Relaxed structures from a DFT study of Ir(CH3NC(CH3)NCH2)(CO)2 adsorbed on Al/Ir-terminated IrAl(110)

They can include metastable forms and reference structures, such as a clean host or a free molecule. Learned potentials proposed many of the starting structures, and made any amorphous part.

A slab (Al56C6H8Ir57N2O2), relaxed in rev-vdW-DF2 with the first 56 atoms held:
131
Lattice="14.7277 0 0 -4.9092 12.1497 0 0 0 25" pbc="T T F"
Al 3.682 0 6
Al 11.046 0 6
Ir 1.227 0.868 6
Ir 8.591 0.868 6
Al 6.137 1.736 6
Al 13.5 1.736 6
Ir 3.682 2.603 6
Ir 11.046 2.603 6
Al 1.227 3.471 6
Al 8.591 3.471 6
Ir -1.227 4.339 6
Ir 6.137 4.339 6
Al 3.682 5.207 6
Al 11.046 5.207 6
Ir 1.227 6.075 6
Ir 8.591 6.075 6
Al -1.227 6.943 6
Al 6.137 6.943 6
Ir 3.682 7.811 6
Ir 11.046 7.811 6
Al 1.227 8.678 6
Al 8.591 8.678 6
Ir -1.227 9.546 6
Ir 6.137 9.546 6
Al -3.682 10.414 6
Al 3.682 10.414 6
Ir 1.227 11.282 6
Ir 8.591 11.282 6
Al 0 0 8.126
Al 7.364 0 8.126
Ir 4.909 0.868 8.126
Ir 12.273 0.868 8.126
Al 2.455 1.736 8.126
Al 9.819 1.736 8.126
Ir 0 2.603 8.126
Ir 7.364 2.603 8.126
Al 4.909 3.471 8.126
Al 12.273 3.471 8.126
Ir 2.455 4.339 8.126
Ir 9.819 4.339 8.126
Al 0 5.207 8.126
Al 7.364 5.207 8.126
Ir -2.455 6.075 8.126
Ir 4.909 6.075 8.126
Al 2.455 6.943 8.126
Al 9.819 6.943 8.126
Ir 0 7.811 8.126
Ir 7.364 7.811 8.126
Al -2.455 8.678 8.126
Al 4.909 8.678 8.126
Ir 2.455 9.546 8.126
Ir 9.819 9.546 8.126
Al 0 10.414 8.126
Al 7.364 10.414 8.126
Ir -2.455 11.282 8.126
Ir 4.909 11.282 8.126
Ir 1.259 0.837 10.232
Ir 8.582 0.869 10.191
Ir 3.682 2.605 10.198
Ir 11.038 2.607 10.188
Ir -1.227 4.342 10.189
Ir 6.134 4.347 10.192
Al 11.035 5.198 10.244
Ir 1.21 6.11 10.209
Ir 8.589 6.083 10.193
Ir 3.68 7.821 10.196
Ir 11.016 7.848 10.229
Ir 6.134 9.547 10.195
Ir -1.242 9.562 10.225
Ir 8.606 11.246 10.23
Ir 1.22 11.285 10.19
Al 3.688 0.009 10.29
Al 11.038 0.003 10.256
Al 6.137 1.744 10.259
Al 13.499 1.74 10.266
Al 1.23 3.485 10.256
Al 8.585 3.472 10.268
Al 3.68 5.215 10.269
Al -1.22 6.932 10.294
Al 6.132 6.946 10.256
Al 1.231 8.682 10.29
Al 8.578 8.676 10.292
Al -3.684 10.415 10.265
Al 3.687 10.424 10.257
Ir 4.927 0.899 12.277
Ir 12.234 0.883 12.259
Ir 0.006 2.643 12.265
Ir 7.347 2.609 12.271
Ir 9.81 4.333 12.275
Ir 2.453 4.351 12.271
Ir 12.222 6.009 12.257
Ir 4.925 6.094 12.273
Ir 7.334 7.797 12.276
Al -2.381 8.556 12.316
Ir 2.49 9.586 12.268
Ir 4.9 11.308 12.273
Al 14.664 0.117 12.445
Al 9.778 6.919 12.44
Ir 0.072 7.823 12.421
Al 0.031 10.452 12.384
Al 7.38 0.028 12.526
Al 2.462 1.785 12.494
Al 9.794 1.751 12.526
Al 12.261 3.445 12.52
Al 4.909 3.507 12.52
Al -0.009 5.224 12.48
Al 7.361 5.192 12.519
Al 2.499 6.946 12.484
Al 4.904 8.696 12.526
Ir 9.75 9.661 12.46
Al 7.286 10.431 12.479
Ir -2.502 11.306 12.46
C 9.62 9.879 14.435
Ir -3.103 9.389 14.464
C -2.517 11.347 14.464
C -0.03 8.345 14.596
H 0.555 9.259 14.764
H 0.514 7.511 15.063
N -1.319 8.493 15.19
H -1.427 5.506 15.323
O 8.894 10.091 15.35
O -2.313 12.04 15.406
H 10.137 6.146 15.636
N 11.417 7.836 15.742
C -2.009 7.495 15.752
C -1.463 6.188 16.195
C 10.324 7.04 16.259
H 9.414 7.651 16.279
H -0.445 6.289 16.592
H -2.104 5.723 16.954
H 10.536 6.713 17.289

A slab (Al56C6H8Ir57N2O2), relaxed in rev-vdW-DF2 with the first 56 atoms held:
131
Lattice="14.7277 0 0 -4.9092 12.1497 0 0 0 25" pbc="T T F"
Al 3.682 0 6
Al 11.046 0 6
Ir 1.227 0.868 6
Ir 8.591 0.868 6
Al 6.137 1.736 6
Al 13.5 1.736 6
Ir 3.682 2.603 6
Ir 11.046 2.603 6
Al 1.227 3.471 6
Al 8.591 3.471 6
Ir -1.227 4.339 6
Ir 6.137 4.339 6
Al 3.682 5.207 6
Al 11.046 5.207 6
Ir 1.227 6.075 6
Ir 8.591 6.075 6
Al -1.227 6.943 6
Al 6.137 6.943 6
Ir 3.682 7.811 6
Ir 11.046 7.811 6
Al 1.227 8.678 6
Al 8.591 8.678 6
Ir -1.227 9.546 6
Ir 6.137 9.546 6
Al -3.682 10.414 6
Al 3.682 10.414 6
Ir 1.227 11.282 6
Ir 8.591 11.282 6
Al 0 0 8.126
Al 7.364 0 8.126
Ir 4.909 0.868 8.126
Ir 12.273 0.868 8.126
Al 2.455 1.736 8.126
Al 9.819 1.736 8.126
Ir 0 2.603 8.126
Ir 7.364 2.603 8.126
Al 4.909 3.471 8.126
Al 12.273 3.471 8.126
Ir 2.455 4.339 8.126
Ir 9.819 4.339 8.126
Al 0 5.207 8.126
Al 7.364 5.207 8.126
Ir -2.455 6.075 8.126
Ir 4.909 6.075 8.126
Al 2.455 6.943 8.126
Al 9.819 6.943 8.126
Ir 0 7.811 8.126
Ir 7.364 7.811 8.126
Al -2.455 8.678 8.126
Al 4.909 8.678 8.126
Ir 2.455 9.546 8.126
Ir 9.819 9.546 8.126
Al 0 10.414 8.126
Al 7.364 10.414 8.126
Ir -2.455 11.282 8.126
Ir 4.909 11.282 8.126
Ir 1.225 0.87 10.197
Ir 3.684 2.599 10.192
Ir 11.052 2.586 10.214
Ir -1.22 4.339 10.187
Ir 6.139 4.331 10.198
Al 11.056 5.222 10.24
Ir 1.229 6.07 10.193
Ir 8.589 6.079 10.183
Ir 3.684 7.799 10.191
Ir 11.048 7.816 10.192
Al 1.213 8.665 10.248
Ir -1.227 9.55 10.194
Ir 6.107 9.577 10.233
Ir 1.231 11.28 10.2
Ir 8.574 11.315 10.207
Al 11.056 0.001 10.333
Ir 8.63 0.818 10.259
Al 6.143 1.729 10.263
Al 13.508 1.738 10.284
Al 1.237 3.47 10.258
Al 8.591 3.467 10.269
Al 3.682 5.198 10.265
Al -1.225 6.947 10.267
Al 6.14 6.937 10.262
Al 8.588 8.685 10.263
Al -3.687 10.419 10.261
Al 3.664 10.395 10.267
Al -1.234 12.147 10.258
Ir 9.854 4.398 12.236
Ir 2.416 9.487 12.246
Ir 4.883 0.861 12.264
Ir 0.033 2.628 12.27
Ir 7.348 2.604 12.276
Ir 2.456 4.33 12.273
Ir 4.915 6.045 12.273
Ir -2.455 6.087 12.271
Ir 0.001 7.807 12.273
Ir 7.37 7.797 12.264
Ir 9.837 9.54 12.267
Ir -2.457 11.278 12.269
Ir 12.318 0.849 12.392
Al 12.318 3.51 12.394
Al 7.417 10.386 12.449
Al 0.027 0.002 12.506
Al 2.46 1.729 12.523
Al 9.844 1.843 12.499
Al 4.895 3.454 12.51
Al 0.007 5.226 12.514
Al 7.379 5.202 12.486
Al 2.449 6.905 12.52
Al 9.825 6.967 12.517
Al 4.901 8.584 12.454
Al -2.443 8.677 12.521
Al -0.027 10.401 12.499
Ir 4.899 11.16 12.466
Al 2.38 12.139 12.457
C 11.746 1.409 14.396
C 5.055 10.868 14.407
N 10.306 1.734 14.482
Ir 8.662 0.364 14.579
H 12.324 2.253 14.805
H 11.969 0.528 15.02
H 10.773 4.374 15.288
O 5.547 10.27 15.306
C 2.376 11.478 15.266
C 9.747 2.532 15.471
N 8.529 2.099 15.694
O 1.568 10.87 15.831
H 6.55 2.675 15.961
C 10.447 3.683 16.088
C 7.501 2.707 16.511
H 11.349 3.344 16.622
H 7.736 3.754 16.745
H 9.806 4.222 16.794
H 7.379 2.142 17.448

A slab (Al56C6H8Ir57N2O2), relaxed in rev-vdW-DF2 with the first 56 atoms held:
131
Lattice="14.7277 0 0 -4.9092 12.1497 0 0 0 25" pbc="T T F"
Al 3.682 0 6
Al 11.046 0 6
Ir 1.227 0.868 6
Ir 8.591 0.868 6
Al 6.137 1.736 6
Al 13.5 1.736 6
Ir 3.682 2.603 6
Ir 11.046 2.603 6
Al 1.227 3.471 6
Al 8.591 3.471 6
Ir -1.227 4.339 6
Ir 6.137 4.339 6
Al 3.682 5.207 6
Al 11.046 5.207 6
Ir 1.227 6.075 6
Ir 8.591 6.075 6
Al -1.227 6.943 6
Al 6.137 6.943 6
Ir 3.682 7.811 6
Ir 11.046 7.811 6
Al 1.227 8.678 6
Al 8.591 8.678 6
Ir -1.227 9.546 6
Ir 6.137 9.546 6
Al -3.682 10.414 6
Al 3.682 10.414 6
Ir 1.227 11.282 6
Ir 8.591 11.282 6
Al 0 0 8.126
Al 7.364 0 8.126
Ir 4.909 0.868 8.126
Ir 12.273 0.868 8.126
Al 2.455 1.736 8.126
Al 9.819 1.736 8.126
Ir 0 2.603 8.126
Ir 7.364 2.603 8.126
Al 4.909 3.471 8.126
Al 12.273 3.471 8.126
Ir 2.455 4.339 8.126
Ir 9.819 4.339 8.126
Al 0 5.207 8.126
Al 7.364 5.207 8.126
Ir -2.455 6.075 8.126
Ir 4.909 6.075 8.126
Al 2.455 6.943 8.126
Al 9.819 6.943 8.126
Ir 0 7.811 8.126
Ir 7.364 7.811 8.126
Al -2.455 8.678 8.126
Al 4.909 8.678 8.126
Ir 2.455 9.546 8.126
Ir 9.819 9.546 8.126
Al 0 10.414 8.126
Al 7.364 10.414 8.126
Ir -2.455 11.282 8.126
Ir 4.909 11.282 8.126
Ir 1.256 0.838 10.218
Ir 8.591 0.86 10.192
Ir 3.689 2.608 10.189
Ir 11.039 2.599 10.195
Ir 6.139 4.346 10.193
Ir -1.251 4.35 10.187
Ir 1.222 6.108 10.214
Ir 8.594 6.073 10.201
Ir 3.68 7.82 10.202
Ir 11.042 7.812 10.228
Al 8.579 8.669 10.245
Ir 6.138 9.54 10.198
Ir 1.233 11.277 10.193
Ir 8.593 11.262 10.201
Al 3.705 0.012 10.259
Al 6.15 1.746 10.256
Al 13.5 1.733 10.253
Al 1.224 3.473 10.263
Al 8.589 3.466 10.263
Al 3.685 5.217 10.255
Al 11.027 5.193 10.267
Al -1.227 6.941 10.277
Al 6.135 6.944 10.27
Al 1.22 8.678 10.307
Ir -1.252 9.558 10.25
Al -3.693 10.416 10.284
Al 3.685 10.412 10.263
Al 6.135 12.145 10.261
Ir 4.945 0.909 12.257
Ir 12.258 0.86 12.264
Ir 0.008 2.552 12.257
Ir 7.372 2.602 12.272
Ir 2.501 4.342 12.267
Ir 9.798 4.319 12.275
Ir -2.372 5.981 12.333
Ir 4.912 6.075 12.272
Ir 7.387 7.814 12.268
Ir 9.822 9.544 12.329
Ir 2.48 9.567 12.291
Ir 4.914 11.273 12.271
Al 0.064 5.1 12.45
Ir -0.004 7.672 12.363
Al 0.064 10.442 12.406
Ir -2.401 11.319 12.402
Al 7.396 0.023 12.521
Al 9.812 1.72 12.52
Al 2.479 1.798 12.48
Al 12.272 3.43 12.501
Al 4.946 3.49 12.53
Al 7.356 5.2 12.506
Al 9.851 6.912 12.464
Al 2.471 6.95 12.511
Al -2.458 8.684 12.48
Al 4.927 8.67 12.51
Al 7.356 10.416 12.51
Al 9.749 12.135 12.486
N -1.414 8.05 14.028
C -2.108 6.75 14.301
C -2.737 11.889 14.332
Ir -3.585 10.105 14.539
H -1.462 6.076 14.89
H 11.698 6.947 14.874
O 2.382 0.671 15.059
C -1.047 8.717 15.221
H 0.531 7.315 15.486
N -1.849 9.635 15.666
H 1.007 8.992 15.787
C 0.193 8.261 15.929
C 9.923 9.87 15.91
O 9.138 9.801 16.764
H -1.889 11.381 16.818
C -1.577 10.335 16.92
H 0.031 8.131 17.007
H -0.515 10.301 17.191
H -2.175 9.875 17.723

A slab (Al56C6H8Ir57N2O2), relaxed in rev-vdW-DF2 with the first 56 atoms held:
131
Lattice="14.7277 0 0 -4.9092 12.1497 0 0 0 25" pbc="T T F"
Al 3.682 0 6
Al 11.046 0 6
Ir 1.227 0.868 6
Ir 8.591 0.868 6
Al 6.137 1.736 6
Al 13.5 1.736 6
Ir 3.682 2.603 6
Ir 11.046 2.603 6
Al 1.227 3.471 6
Al 8.591 3.471 6
Ir -1.227 4.339 6
Ir 6.137 4.339 6
Al 3.682 5.207 6
Al 11.046 5.207 6
Ir 1.227 6.075 6
Ir 8.591 6.075 6
Al -1.227 6.943 6
Al 6.137 6.943 6
Ir 3.682 7.811 6
Ir 11.046 7.811 6
Al 1.227 8.678 6
Al 8.591 8.678 6
Ir -1.227 9.546 6
Ir 6.137 9.546 6
Al -3.682 10.414 6
Al 3.682 10.414 6
Ir 1.227 11.282 6
Ir 8.591 11.282 6
Al 0 0 8.126
Al 7.364 0 8.126
Ir 4.909 0.868 8.126
Ir 12.273 0.868 8.126
Al 2.455 1.736 8.126
Al 9.819 1.736 8.126
Ir 0 2.603 8.126
Ir 7.364 2.603 8.126
Al 4.909 3.471 8.126
Al 12.273 3.471 8.126
Ir 2.455 4.339 8.126
Ir 9.819 4.339 8.126
Al 0 5.207 8.126
Al 7.364 5.207 8.126
Ir -2.455 6.075 8.126
Ir 4.909 6.075 8.126
Al 2.455 6.943 8.126
Al 9.819 6.943 8.126
Ir 0 7.811 8.126
Ir 7.364 7.811 8.126
Al -2.455 8.678 8.126
Al 4.909 8.678 8.126
Ir 2.455 9.546 8.126
Ir 9.819 9.546 8.126
Al 0 10.414 8.126
Al 7.364 10.414 8.126
Ir -2.455 11.282 8.126
Ir 4.909 11.282 8.126
Ir 1.222 0.877 10.2
Ir 8.569 0.885 10.226
Ir 3.678 2.604 10.194
Ir 11.058 2.601 10.205
Ir -1.225 4.339 10.187
Ir 6.157 4.292 10.239
Ir 1.228 6.067 10.189
Ir 8.608 6.058 10.204
Ir 3.68 7.811 10.19
Ir 11.049 7.815 10.194
Al 1.223 8.669 10.249
Ir -1.225 9.551 10.192
Ir 6.108 9.574 10.211
Ir 1.232 11.28 10.198
Ir 8.583 11.311 10.204
Al 6.116 1.721 10.276
Al 13.507 1.731 10.293
Al 1.226 3.469 10.259
Al 8.59 3.497 10.317
Al 3.682 5.206 10.265
Al 11.055 5.226 10.264
Al 6.138 6.938 10.255
Al -1.218 6.951 10.259
Al 8.588 8.681 10.267
Al -3.684 10.421 10.254
Al 3.679 10.413 10.309
Al -1.244 12.144 10.253
Al 6.147 12.148 10.302
Al 9.797 1.814 12.232
Ir 4.85 0.844 12.255
Ir 0.009 2.616 12.286
Ir 2.434 4.336 12.269
Ir 9.867 4.432 12.343
Ir -2.421 6.105 12.261
Ir 4.904 6.076 12.264
Ir 0.012 7.814 12.269
Ir 7.351 7.795 12.265
Ir 2.412 9.484 12.272
Ir 9.856 9.551 12.266
Ir -2.474 11.279 12.27
Ir 12.25 0.791 12.423
Al 12.336 3.495 12.388
Ir 5.027 11.226 12.393
Al 2.387 12.04 12.436
Al -0.003 0.008 12.526
Al 2.431 1.726 12.524
Ir 7.249 2.648 12.476
Al 4.827 3.485 12.493
Al 0.012 5.232 12.52
Al 7.365 5.236 12.479
Al 2.451 6.909 12.53
Al 9.829 6.992 12.507
Al -2.427 8.69 12.527
Al 4.89 8.65 12.495
Al 7.439 10.348 12.455
Al -0.045 10.389 12.522
N 10.151 2.023 14.151
C 10.422 3.449 14.216
C 11.153 0.972 14.33
Ir 8.41 0.967 14.406
N 5.268 11.963 14.442
C 7.277 2.72 14.501
H 11.435 3.613 14.631
H 9.734 3.953 14.91
H 6.517 10.43 15.231
C 2.192 12.102 15.26
H 12.697 2.032 15.399
O 6.935 3.398 15.41
H 4.759 10.172 15.391
C 5.553 10.928 15.443
C 12.05 1.157 15.537
H 12.711 0.292 15.675
O 1.424 11.51 15.897
H 11.441 1.303 16.449
H 5.582 11.351 16.458
